Relaxed structures: R3m Ga3PO7(11-20) on Fm-3m KI(100)

3 cells of Ga3PO7(11-20) on 4 of KI(100), with [0001] along [001]; the film is strained by +4.1% and +2.6% in the plane and −2.9% along its normal. The learned potential PET-MAD placed the film on the substrate, for up to three pairs of terminations. DFT then relaxed up to 6 Å on each side of the interface, with the rest of the substrate held and the rest of the film rigid, and the same atoms of each slab alone.

The interface (45 Ga, 24 I, 24 K, 105 O and 15 P atoms), relaxed in r2SCAN+rVV10:
213
Lattice="4.9589 4.9589 0 -9.9177 9.9177 0 0 0 51.84" pbc="T T F"
I 0.001 0.001 6.764
K -2.477 2.482 6.799
K 2.482 2.482 6.799
I -4.957 4.96 6.764
I 0.001 4.96 6.764
K -7.436 7.44 6.799
K -2.477 7.441 6.799
I -4.957 9.918 6.764
I 2.476 2.48 10.287
K -4.947 4.968 10.271
K 0.012 4.968 10.271
I -2.483 7.439 10.287
I 2.476 7.439 10.287
K -9.906 9.927 10.271
K -4.947 9.927 10.271
I -2.483 12.398 10.287
I 0 0 13.784
K -2.479 2.479 13.784
K 2.479 2.479 13.784
I -4.959 4.959 13.784
I 0 4.959 13.784
K -7.438 7.438 13.784
K -2.479 7.438 13.784
I -4.959 9.918 13.784
K 0 0 17.291
I -2.479 2.479 17.291
I 2.479 2.479 17.291
K -4.959 4.959 17.291
K 0 4.959 17.291
I -7.438 7.438 17.291
I -2.479 7.438 17.291
K -4.959 9.918 17.291
K 2.492 2.491 20.588
K -2.392 2.531 20.731
I 0.018 0.041 20.755
I 0.005 5.1 20.83
K -2.523 7.458 20.807
K -2.643 12.314 20.85
I -5.047 9.765 20.896
I -0.009 9.906 21.092
I -7.253 12.553 23.761
I -1.605 2.709 24.285
K 0.771 5.251 24.381
I -2.119 7.35 24.517
K -9.535 10.094 24.57
K -5.875 9.691 24.832
I -3.175 11.972 24.787
K -4.584 4.806 24.868
O -5.932 13.772 26.551
O -4.486 8.734 26.704
O -7.743 10.475 26.683
O -3.172 3.908 26.831
O 0.354 5.861 26.763
O -0.928 10.649 26.821
Ga -1.77 2.828 26.915
Ga -2.962 7.827 26.897
Ga -4.538 12.697 26.859
O -1.224 1.481 28.042
O -0.787 4.043 28.14
P 0.353 5.177 28.086
P -7.834 10.123 28.134
O -4.436 11.391 28.136
Ga 3.452 4.553 28.153
O -2.685 6.518 28.161
O -2.294 9.068 28.238
P -1.204 10.242 28.222
O -8.897 8.943 28.271
Ga -4.759 9.565 28.312
O 1.641 4.379 28.364
Ga -3.174 4.733 28.463
O -6.544 9.527 28.718
O 0.019 9.673 28.963
O -8.341 11.207 29.105
O -1.806 11.314 29.149
O 0.03 6.077 29.293
O -2.829 3.251 29.632
O -4.474 8.227 29.638
O -6.168 13.191 29.561
Ga -1.056 2.564 29.676
Ga -4.386 12.514 29.721
Ga -2.719 7.576 29.756
Ga 2.194 2.546 30.381
Ga -6.08 7.55 30.423
Ga 0.558 7.494 30.416
O 0.432 3.258 30.568
O -7.857 8.203 30.639
O -1.224 8.159 30.645
O -3.122 5.974 30.664
O 3.477 5.987 30.672
O -4.8 10.953 30.684
O 2.521 4.083 31.959
O -1.601 4.46 31.963
Ga 0.309 4.524 31.959
P -2.952 5.187 31.96
P 3.66 5.187 31.96
O -5.931 6.386 31.96
O 0.68 6.386 31.96
O -5.744 9.042 31.959
O 0.868 9.042 31.959
O -3.254 9.419 31.963
Ga -7.956 9.482 31.959
Ga -1.344 9.483 31.959
P -4.605 10.146 31.96
O -7.584 11.345 31.96
O -4.907 14.378 31.963
O -3.189 6.021 33.208
O 3.423 6.021 33.208
O -4.842 10.98 33.208
O 0.47 3.271 33.4
O -7.795 8.23 33.4
O -1.183 8.23 33.4
Ga 2.248 2.556 33.486
Ga -6.016 7.515 33.486
Ga 0.595 7.515 33.486
Ga -1.057 2.555 34.262
O -2.836 3.275 34.345
Ga -2.71 7.514 34.262
O -4.489 8.234 34.345
Ga -4.363 12.473 34.262
O -6.142 13.193 34.345
O 0.118 6.025 34.543
O -8.147 10.984 34.543
O -1.535 10.984 34.543
O -0.973 1.427 35.789
O -0.785 4.083 35.787
Ga -2.997 4.524 35.788
O 1.705 4.46 35.792
Ga 3.615 4.524 35.788
P 0.354 5.187 35.788
O -2.626 6.386 35.789
O -2.438 9.042 35.787
O -6.56 9.419 35.792
O 0.052 9.419 35.792
Ga -4.65 9.482 35.788
P -7.911 10.146 35.788
P -1.299 10.146 35.788
O -4.278 11.345 35.789
O -4.091 14.001 35.787
O 0.117 6.021 37.036
O -8.148 10.98 37.036
O -1.536 10.98 37.036
O -2.836 3.271 37.229
O -4.489 8.23 37.229
O -6.142 13.188 37.229
Ga -1.057 2.556 37.315
Ga -2.71 7.515 37.315
Ga -4.363 12.474 37.315
Ga 2.249 2.555 38.091
Ga -6.016 7.514 38.091
Ga 0.596 7.514 38.091
O 0.47 3.275 38.174
O -7.794 8.234 38.174
O -1.183 8.234 38.174
O -3.188 6.025 38.372
O 3.424 6.025 38.372
O -4.841 10.984 38.372
O 2.521 4.083 39.616
O -1.601 4.46 39.621
Ga 0.309 4.524 39.617
P -2.952 5.187 39.617
P 3.66 5.187 39.617
O -5.931 6.386 39.618
O 0.68 6.386 39.618
O -5.744 9.042 39.616
O 0.868 9.042 39.616
O -3.254 9.419 39.621
Ga -7.956 9.482 39.617
Ga -1.344 9.483 39.617
P -4.605 10.146 39.617
O -7.584 11.345 39.618
O -4.907 14.378 39.621
O -3.163 5.979 40.905
O 3.449 5.979 40.905
O -4.816 10.937 40.905
O 0.425 3.223 40.952
O -7.839 8.181 40.952
O -1.228 8.181 40.952
Ga 2.183 2.517 41.182
Ga -6.081 7.476 41.182
Ga 0.53 7.476 41.182
Ga -1.07 2.578 41.835
Ga -2.723 7.537 41.835
Ga -4.376 12.495 41.835
O -2.873 3.188 42.07
O -4.526 8.147 42.07
O -6.179 13.106 42.07
O -0.119 6.061 42.223
O -8.384 11.02 42.223
O -1.772 11.02 42.223
O 1.631 4.473 43.002
O -6.633 9.432 43.002
O -0.022 9.432 43.002
O -0.748 3.97 43.354
Ga -3.223 4.539 43.418
Ga 3.389 4.539 43.418
P 0.323 5.19 43.428
O -2.401 8.928 43.354
Ga -4.876 9.498 43.418
P -7.942 10.149 43.428
P -1.33 10.149 43.428
O -4.054 13.887 43.354
O -1.086 1.399 43.492
O -2.739 6.358 43.492
O -4.392 11.317 43.492
Ga -1.583 2.722 44.569
Ga -3.236 7.681 44.569
Ga -4.889 12.64 44.569
O 0.339 5.833 44.749
O -7.926 10.792 44.749
O -1.314 10.792 44.749
O -2.88 3.751 45.066
O 3.731 3.751 45.066
O -4.533 8.709 45.066

The strained slab of R3m Ga3PO7(11-20) alone (45 Ga, 105 O and 15 P atoms), relaxed in r2SCAN+rVV10:
165
Lattice="4.9589 4.9589 0 -9.9177 9.9177 0 0 0 32" pbc="T T F"
O -2.32 3.403 6.719
O -4.718 8.651 6.736
O 0.951 1.828 6.922
O 3.492 3.889 6.967
O 0.536 5.691 7.105
Ga -0.763 2.636 7.173
Ga -4.961 12.952 7.347
O -1.053 10.833 7.4
O -6.723 10.735 7.453
Ga -4.642 7.15 7.715
O -8.735 9.334 7.886
P -8.2 10.803 7.891
Ga -5.18 9.794 8.039
Ga -3.083 4.223 8.166
O -3.128 6.161 8.265
O -4.32 11.553 8.31
O -1.049 1.443 8.547
P 0.312 5.26 8.483
O -2.368 8.792 8.493
O -0.621 3.992 8.593
Ga 3.235 4.734 8.574
O 0.071 8.977 8.6
P -1.224 9.817 8.559
O 1.578 4.855 9.287
O -5.2 8.265 9.279
O -8.255 11.261 9.359
O -0.388 6.282 9.471
Ga -2.174 7.144 9.619
O -2.846 3.206 9.816
O -1.457 10.674 9.829
O -6.131 13.222 9.798
Ga -1.1 2.601 10.044
Ga -4.432 12.459 10.044
Ga -6.138 7.405 10.62
Ga 2.191 2.582 10.675
Ga 0.576 7.57 10.685
O -7.864 8.265 10.713
O 0.418 3.18 10.927
O -3.107 6.046 10.937
O -1.18 8.157 10.888
O -4.854 10.92 10.905
O 3.448 5.994 10.957
O 2.521 4.081 12.198
O -1.601 4.458 12.203
Ga 0.309 4.521 12.199
P -2.951 5.184 12.2
P 3.66 5.184 12.2
O -5.931 6.383 12.2
O 0.681 6.383 12.2
O -5.743 9.039 12.198
O 0.869 9.039 12.198
O -3.254 9.416 12.203
Ga -7.955 9.48 12.199
Ga -1.344 9.48 12.199
P -4.604 10.143 12.2
O -7.584 11.342 12.2
O -4.907 14.375 12.203
O -3.188 6.018 13.447
O 3.423 6.018 13.447
O -4.841 10.977 13.447
O 0.471 3.268 13.64
O -7.794 8.227 13.64
O -1.182 8.227 13.64
Ga 2.249 2.553 13.726
Ga -6.016 7.512 13.726
Ga 0.596 7.512 13.726
Ga -1.057 2.552 14.502
Ga -2.71 7.511 14.502
Ga -4.363 12.47 14.502
O -2.835 3.272 14.585
O -4.488 8.231 14.585
O -6.141 13.19 14.585
O 0.119 6.022 14.783
O -8.146 10.981 14.783
O -1.534 10.981 14.783
O -0.972 1.424 16.029
O -0.785 4.081 16.027
Ga -2.997 4.521 16.028
O 1.705 4.458 16.032
Ga 3.615 4.521 16.028
P 0.355 5.184 16.028
O -2.625 6.383 16.029
O -2.437 9.039 16.027
O -6.559 9.416 16.032
O 0.052 9.417 16.032
Ga -4.65 9.48 16.028
P -7.91 10.143 16.028
P -1.298 10.143 16.028
O -4.278 11.342 16.029
O -4.09 13.998 16.027
O 0.118 6.018 17.276
O -8.147 10.977 17.276
O -1.535 10.977 17.276
O -2.835 3.268 17.468
O -4.488 8.227 17.468
O -6.141 13.186 17.468
Ga -1.057 2.553 17.554
Ga -2.71 7.512 17.554
Ga -4.363 12.471 17.554
Ga 2.249 2.552 18.331
Ga -6.016 7.511 18.331
Ga 0.596 7.511 18.331
O 0.471 3.272 18.414
O -7.794 8.231 18.414
O -1.182 8.231 18.414
O -3.187 6.022 18.611
O 3.425 6.022 18.611
O -4.84 10.981 18.611
O 2.521 4.081 19.856
O -1.601 4.458 19.86
Ga 0.309 4.521 19.857
P -2.951 5.184 19.857
P 3.66 5.184 19.857
O -5.931 6.383 19.858
O 0.681 6.383 19.858
O -5.743 9.039 19.856
O 0.869 9.039 19.856
O -3.254 9.416 19.86
Ga -7.955 9.48 19.857
Ga -1.344 9.48 19.857
P -4.604 10.143 19.857
O -7.584 11.342 19.858
O -4.907 14.375 19.86
O -3.162 5.976 21.145
O 3.449 5.976 21.145
O -4.815 10.935 21.145
O 0.426 3.22 21.191
O -7.839 8.179 21.191
O -1.227 8.179 21.191
Ga 2.184 2.515 21.421
Ga -6.081 7.473 21.421
Ga 0.531 7.474 21.421
Ga -1.069 2.575 22.075
Ga -2.722 7.534 22.075
Ga -4.375 12.493 22.075
O -2.872 3.186 22.31
O -4.525 8.144 22.31
O -6.178 13.103 22.31
O -0.119 6.058 22.463
O -8.384 11.017 22.463
O -1.772 11.017 22.463
O 1.632 4.471 23.242
O -6.633 9.429 23.242
O -0.021 9.429 23.242
O -0.748 3.967 23.594
O -2.401 8.926 23.594
O -4.054 13.885 23.594
O -1.085 1.396 23.732
Ga -3.223 4.537 23.658
Ga 3.389 4.537 23.658
P 0.323 5.188 23.668
O -2.738 6.355 23.732
Ga -4.876 9.495 23.658
P -7.941 10.147 23.668
P -1.33 10.147 23.668
O -4.391 11.314 23.732
Ga -1.583 2.719 24.809
Ga -3.236 7.678 24.809
Ga -4.889 12.637 24.809
O 0.339 5.831 24.989
O -7.925 10.79 24.989
O -1.313 10.79 24.989
O -2.88 3.748 25.306
O 3.732 3.748 25.306
O -4.533 8.707 25.306

The interface (45 Ga, 24 I, 24 K, 105 O and 15 P atoms), relaxed in r2SCAN+rVV10:
213
Lattice="4.9589 4.9589 0 -9.9177 9.9177 0 0 0 53.76" pbc="T T F"
I 0.001 0.001 7.444
I -4.957 4.96 7.444
I 0.001 4.96 7.444
I -4.957 9.918 7.444
K -2.477 2.482 7.478
K 2.482 2.482 7.478
K -7.436 7.44 7.478
K -2.477 7.441 7.478
I 2.476 2.48 10.966
K -4.947 4.968 10.95
K 0.012 4.968 10.95
I -2.483 7.439 10.966
I 2.476 7.439 10.966
K -9.906 9.927 10.95
K -4.947 9.927 10.95
I -2.483 12.398 10.966
I 0 0 14.464
K -2.479 2.479 14.464
K 2.479 2.479 14.464
I -4.959 4.959 14.464
I 0 4.959 14.464
K -7.438 7.438 14.464
K -2.479 7.438 14.464
I -4.959 9.918 14.464
K 0 0 17.97
I -2.479 2.479 17.97
I 2.479 2.479 17.97
K -4.959 4.959 17.97
K 0 4.959 17.97
I -7.438 7.438 17.97
I -2.479 7.438 17.97
K -4.959 9.918 17.97
K 2.441 2.522 21.318
I -0.011 0.022 21.378
K -2.536 2.546 21.443
I -0.089 5.053 21.401
K -2.521 7.478 21.533
I -5 9.934 21.541
K -2.494 12.388 21.473
I -4.998 4.999 21.695
I 1.994 3.062 24.518
K 4.703 5.171 24.71
I -4 11.974 25.316
I -3.064 7.668 25.644
I -1.847 2.926 25.925
K -5.509 5.601 26.829
K 0.856 5.513 26.89
K -6.89 10.869 26.972
Ga -1.868 7.243 27.844
O -6.676 7.909 27.791
O -0.2 7.877 27.763
Ga -3.347 12.164 27.786
Ga -0.306 2.279 27.883
O 1.382 2.844 27.861
O -0.398 0.402 28.003
O -1.946 5.418 28.212
O -3.543 10.353 28.201
O -3.918 13.478 29.036
O -0.611 3.567 29.283
O -2.201 8.498 29.257
O -6.316 13.306 29.341
P -5.196 14.349 29.252
O -3.009 3.386 29.389
P -1.897 4.443 29.417
O -4.808 5.544 29.356
O 1.804 5.54 29.36
O -4.592 8.344 29.405
Ga -6.484 8.724 29.442
Ga 0.043 8.699 29.422
P -3.474 9.39 29.413
O -6.383 10.518 29.412
Ga 1.685 3.741 29.459
O -0.132 0.3 30.507
O -1.92 5.202 30.712
O -3.462 10.157 30.702
O 1.633 2.464 30.848
Ga -4.855 6.626 30.823
Ga 1.737 6.634 30.819
O -6.643 7.422 30.801
O -0.048 7.398 30.801
Ga -6.513 11.612 30.856
Ga 0.102 1.757 31.71
O -1.696 2.432 31.742
Ga -1.553 6.739 31.733
O -3.353 7.41 31.749
Ga -3.186 11.703 31.733
O -4.986 12.402 31.722
O 1.283 5.19 31.968
O -0.374 10.15 31.969
O -6.986 10.155 31.975
O 0.169 0.596 33.217
O 0.357 3.253 33.215
O 2.846 3.63 33.22
Ga -1.856 3.693 33.216
P 1.496 4.356 33.216
O -1.484 5.555 33.217
O -7.908 8.211 33.215
O -1.296 8.211 33.215
O -5.418 8.588 33.22
O 1.193 8.588 33.22
Ga -3.508 8.652 33.216
P -6.769 9.315 33.216
P -0.157 9.315 33.216
O -3.137 10.514 33.217
Ga -5.161 13.611 33.216
O 1.259 5.19 34.464
O -7.006 10.149 34.464
O -0.394 10.149 34.464
Ga 0.084 1.725 34.742
O -1.694 2.44 34.656
Ga -1.569 6.684 34.742
O -3.347 7.399 34.656
Ga -3.222 11.643 34.742
O -5 12.358 34.656
Ga -4.875 6.683 35.519
Ga 1.737 6.683 35.519
Ga -6.528 11.642 35.519
O 1.612 2.444 35.602
O -6.653 7.403 35.602
O -0.041 7.403 35.602
O -2.046 5.194 35.8
O 4.566 5.194 35.8
O -3.699 10.153 35.8
O -2.949 3.253 37.044
O -0.46 3.63 37.048
Ga 1.45 3.693 37.044
P -1.81 4.356 37.045
O -4.79 5.555 37.045
O 1.822 5.555 37.045
O -4.602 8.211 37.044
O -2.112 8.588 37.048
Ga -6.814 8.652 37.044
Ga -0.202 8.652 37.044
P -3.463 9.315 37.045
O -6.443 10.514 37.045
O -6.255 13.17 37.044
O -3.765 13.547 37.048
P -5.116 14.274 37.045
O -2.047 5.19 38.293
O 4.565 5.19 38.293
O -3.7 10.149 38.293
O 1.612 2.44 38.485
O -6.653 7.399 38.485
O -0.041 7.399 38.485
Ga -4.875 6.684 38.571
Ga 1.737 6.684 38.571
Ga -6.528 11.643 38.571
Ga 0.084 1.724 39.347
Ga -1.569 6.683 39.347
Ga -3.222 11.642 39.347
O -1.694 2.444 39.43
O -3.347 7.403 39.43
O -5 12.362 39.43
O 1.26 5.194 39.628
O -7.005 10.153 39.628
O -0.393 10.153 39.628
O 0.169 0.596 40.874
O 0.357 3.253 40.872
O 2.846 3.63 40.877
Ga -1.856 3.693 40.873
P 1.496 4.356 40.873
O -1.484 5.555 40.874
O -7.908 8.211 40.872
O -1.296 8.211 40.872
O -5.418 8.588 40.877
O 1.193 8.588 40.877
Ga -3.508 8.652 40.873
P -6.769 9.315 40.873
P -0.157 9.315 40.873
O -3.137 10.514 40.874
Ga -5.161 13.611 40.873
O 1.273 5.194 42.115
O -6.992 10.153 42.115
O -0.38 10.153 42.115
O -1.692 2.421 42.314
O -3.345 7.379 42.314
O -4.998 12.338 42.314
Ga 0.111 1.773 42.367
Ga -1.542 6.732 42.367
Ga -3.195 11.691 42.367
Ga -4.897 6.66 43.248
Ga 1.714 6.66 43.248
Ga -6.55 11.618 43.248
O 1.576 2.469 43.347
O -6.689 7.428 43.347
O -0.077 7.428 43.347
O 0.016 0.208 43.483
O -1.637 5.167 43.483
O -3.29 10.125 43.483
O -2.992 3.361 44.586
O -4.645 8.32 44.586
O -6.298 13.279 44.586
Ga 1.781 3.861 44.723
P -1.766 4.252 44.674
O -4.747 5.623 44.718
O 1.865 5.623 44.718
Ga -6.484 8.82 44.723
Ga 0.128 8.82 44.723
P -3.419 9.211 44.674
O -6.4 10.582 44.718
P -5.072 14.17 44.674
O -0.578 3.272 44.787
O -2.231 8.231 44.787
O -3.884 13.19 44.787
Ga 0.255 1.916 45.823
Ga -1.398 6.875 45.823
Ga -3.051 11.834 45.823
O -0.179 0.189 45.961
O -1.832 5.148 45.961
O -3.485 10.107 45.961
O 1.531 2.953 46.324
O -6.734 7.912 46.324
O -0.122 7.912 46.324

The strained slab of R3m Ga3PO7(11-20) alone (45 Ga, 105 O and 15 P atoms), relaxed in r2SCAN+rVV10:
165
Lattice="4.9589 4.9589 0 -9.9177 9.9177 0 0 0 32" pbc="T T F"
O 1.551 3.132 6.718
O -6.851 7.775 6.803
O -2.114 5.012 6.873
O -0.25 7.751 6.889
O -0.102 0.325 7.158
Ga 0.335 2.038 7.248
Ga -1.485 6.65 7.408
O -3.176 9.966 7.365
Ga -1.842 11.217 7.667
O -0.808 3.202 8.145
P -1.9 4.245 8.217
Ga -6.796 8.916 8.199
Ga 1.971 3.952 8.297
O -5.222 5.509 8.328
O -6.23 10.574 8.342
O 1.816 5.706 8.369
O -6.133 13.304 8.41
O -4.699 8.178 8.499
Ga -0.066 8.652 8.475
P -5.033 14.376 8.495
O -2.247 8.014 8.583
P -3.44 9.039 8.564
O -3.154 3.568 8.717
O -8.646 8.79 8.705
O -1.52 5.44 9.143
O 1.577 2.448 9.61
O 4.48 5.394 9.627
O -6.81 7.198 9.603
O -3.435 9.866 9.839
Ga -6.528 11.606 9.774
Ga -4.962 6.697 9.876
Ga 1.75 6.679 9.885
O -0.036 7.427 9.923
Ga 0.112 1.822 10.71
O -1.691 2.533 10.746
Ga -1.572 6.718 10.705
Ga -3.303 11.608 10.674
O -3.408 7.248 10.84
O -5.043 12.335 10.757
O -0.367 10.13 10.931
O 1.276 5.185 10.955
O -6.988 10.153 10.951
O 0.158 0.596 12.2
O 0.345 3.252 12.198
O 2.835 3.629 12.203
Ga -1.867 3.692 12.199
P 1.484 4.356 12.2
O -1.495 5.555 12.2
O -7.919 8.211 12.198
O -1.308 8.211 12.198
O -5.43 8.588 12.203
O 1.182 8.588 12.203
Ga -3.52 8.651 12.199
P -6.781 9.315 12.2
P -0.169 9.315 12.2
O -3.148 10.513 12.2
Ga -5.173 13.61 12.199
O 1.247 5.19 13.447
O -7.017 10.148 13.447
O -0.406 10.148 13.447
O -1.706 2.439 13.64
O -3.358 7.398 13.64
O -5.011 12.357 13.64
Ga 0.073 1.725 13.726
Ga -1.58 6.683 13.726
Ga -3.233 11.642 13.726
Ga -4.886 6.682 14.502
Ga 1.726 6.682 14.502
Ga -6.539 11.641 14.502
O 1.6 2.443 14.585
O -6.664 7.402 14.585
O -0.052 7.402 14.585
O -2.057 5.194 14.783
O 4.554 5.194 14.783
O -3.711 10.152 14.783
O -2.961 3.252 16.027
O -0.471 3.629 16.032
Ga 1.439 3.692 16.028
P -1.822 4.356 16.028
O -4.801 5.554 16.029
O 1.811 5.555 16.029
O -4.614 8.211 16.027
O -2.124 8.588 16.032
Ga -6.826 8.651 16.028
Ga -0.214 8.651 16.028
P -3.475 9.315 16.028
O -6.454 10.513 16.029
O -6.267 13.169 16.027
O -3.777 13.547 16.032
P -5.128 14.273 16.028
O -2.059 5.189 17.276
O 4.553 5.19 17.276
O -3.712 10.148 17.276
O 1.6 2.439 17.468
O -6.664 7.398 17.468
O -0.053 7.398 17.468
Ga -4.886 6.683 17.554
Ga 1.726 6.683 17.554
Ga -6.539 11.642 17.554
Ga 0.073 1.723 18.331
Ga -1.58 6.682 18.331
Ga -3.233 11.641 18.331
O -1.705 2.443 18.414
O -3.358 7.402 18.414
O -5.011 12.361 18.414
O 1.248 5.194 18.612
O -7.016 10.152 18.612
O -0.405 10.152 18.612
O 0.158 0.596 19.858
O 0.345 3.252 19.856
O 2.835 3.629 19.861
Ga -1.867 3.692 19.857
P 1.484 4.356 19.857
O -1.495 5.555 19.858
O -7.919 8.211 19.856
O -1.308 8.211 19.856
O -5.43 8.588 19.861
O 1.182 8.588 19.861
Ga -3.52 8.651 19.857
P -6.781 9.315 19.857
P -0.169 9.315 19.857
O -3.148 10.513 19.858
Ga -5.173 13.61 19.857
O 1.261 5.193 21.099
O -7.003 10.152 21.099
O -0.392 10.152 21.099
O -1.703 2.42 21.297
O -3.356 7.379 21.297
O -5.009 12.338 21.297
Ga 0.1 1.772 21.35
Ga -1.553 6.731 21.35
Ga -3.206 11.69 21.35
Ga -4.909 6.659 22.232
Ga 1.703 6.659 22.232
Ga -6.562 11.617 22.232
O 1.564 2.468 22.331
O -6.7 7.427 22.331
O -0.089 7.427 22.331
O 0.005 0.207 22.466
O -1.648 5.166 22.466
O -3.301 10.125 22.466
O -3.003 3.361 23.57
O -4.656 8.319 23.57
O -6.309 13.278 23.57
Ga 1.769 3.861 23.706
P -1.777 4.252 23.657
O -4.758 5.622 23.701
O 1.853 5.623 23.701
Ga -6.495 8.819 23.706
Ga 0.116 8.819 23.706
P -3.43 9.21 23.657
O -6.411 10.581 23.701
P -5.083 14.169 23.657
O -0.59 3.271 23.771
O -2.243 8.23 23.771
O -3.896 13.189 23.771
Ga 0.244 1.915 24.806
Ga -1.409 6.874 24.806
Ga -3.062 11.833 24.806
O -1.844 5.147 24.945
O 4.768 5.147 24.945
O -3.496 10.106 24.945
O 1.519 2.953 25.308
O -6.745 7.911 25.308
O -0.133 7.911 25.308
